Relaxed structures: Zn0.3125Cd0.6875Te/Zn0.25Mg0.75Te on Zn0.375Cd0.625Te(001)

Each layer is strained to the substrate's lattice, and an alloy is one quasirandom cell.

A superlattice of the two layers (Cd15Mg17Te48Zn16), relaxed in r2SCAN:
96
Lattice="8.9972 0 0 0 8.9972 0 0 0 38.352" pbc="T T T"
Zn 0.001 0.016 0.719
Zn 4.493 0.024 0.702
Zn 0.004 4.482 0.713
Cd 4.505 4.494 0.655
Te 2.254 0 2.149
Te 6.741 0.09 2.196
Te 2.164 4.506 2.22
Te 6.839 4.418 2.269
Zn 6.759 2.238 3.811
Cd 2.239 2.231 3.866
Cd 2.238 6.775 3.872
Cd 6.761 6.775 3.864
Te 8.885 2.24 5.423
Te 4.611 2.251 5.402
Te 4.49 6.748 5.553
Te 0.01 6.75 5.576
Cd 0.014 0.05 7.194
Cd 4.482 0.052 7.187
Cd 0.014 4.442 7.201
Cd 4.486 4.447 7.193
Te 6.752 0.002 8.849
Te 2.241 0.117 8.927
Te 2.251 4.385 8.947
Te 6.747 4.495 8.872
Zn 2.236 2.241 10.533
Cd 6.775 2.237 10.545
Cd 2.228 6.76 10.528
Cd 6.776 6.759 10.539
Te 4.405 2.167 12.077
Te 0.104 2.253 12.149
Te 4.511 6.844 12.201
Te 8.991 6.737 12.277
Zn 0.004 0.039 13.665
Zn 4.507 0.05 13.675
Zn 0.008 4.45 13.689
Cd 4.523 4.462 13.726
Te 2.251 0.013 15.101
Te 6.761 0.119 15.157
Te 2.141 4.491 15.238
Te 6.885 4.377 15.299
Zn 6.81 2.197 16.844
Cd 2.212 6.8 16.837
Cd 6.802 6.795 16.804
Cd 2.221 2.201 16.872
Te 4.616 2.239 18.375
Te 8.912 2.137 18.505
Te 4.507 6.749 18.459
Te 0.008 6.84 18.585
Mg 4.493 0.018 20.047
Mg 4.489 4.473 20.038
Zn 0.016 0.006 20.121
Mg 0.007 4.471 20.061
Te 6.739 4.502 21.647
Te 6.807 8.989 21.603
Te 2.192 0.013 21.679
Te 2.253 4.485 21.721
Zn 2.237 2.243 23.201
Mg 6.758 2.236 23.224
Zn 2.239 6.753 23.192
Mg 6.758 6.756 23.249
Te 4.415 2.24 24.742
Te 0.08 2.25 24.761
Te 0.098 6.745 24.783
Te 4.399 6.75 24.767
Mg 0.048 0.014 26.408
Mg 4.44 0.013 26.403
Mg 0.047 4.482 26.416
Mg 4.444 4.479 26.411
Te 6.75 4.497 28
Te 6.743 8.993 27.976
Te 2.246 0.076 28.106
Te 2.239 4.422 28.123
Mg 6.761 2.232 29.639
Mg 6.763 6.759 29.644
Zn 2.235 2.241 29.663
Mg 2.239 6.759 29.655
Te 0.083 2.184 31.24
Te 4.418 2.253 31.187
Te 4.493 6.741 31.253
Te 0.011 6.809 31.304
Zn 0.055 0.013 32.814
Mg 4.443 0.015 32.843
Mg 0.047 4.483 32.856
Mg 4.435 4.482 32.864
Te 6.836 0.019 34.282
Te 6.743 4.49 34.398
Te 2.147 8.993 34.474
Te 2.234 4.507 34.592
Mg 6.783 6.791 35.948
Zn 2.194 2.214 35.999
Mg 6.784 2.215 35.965
Zn 2.193 6.787 36.039
Te 4.427 2.131 37.448
Te 4.446 6.879 37.473
Te 0.056 2.246 37.587
Te 0.032 6.753 37.611
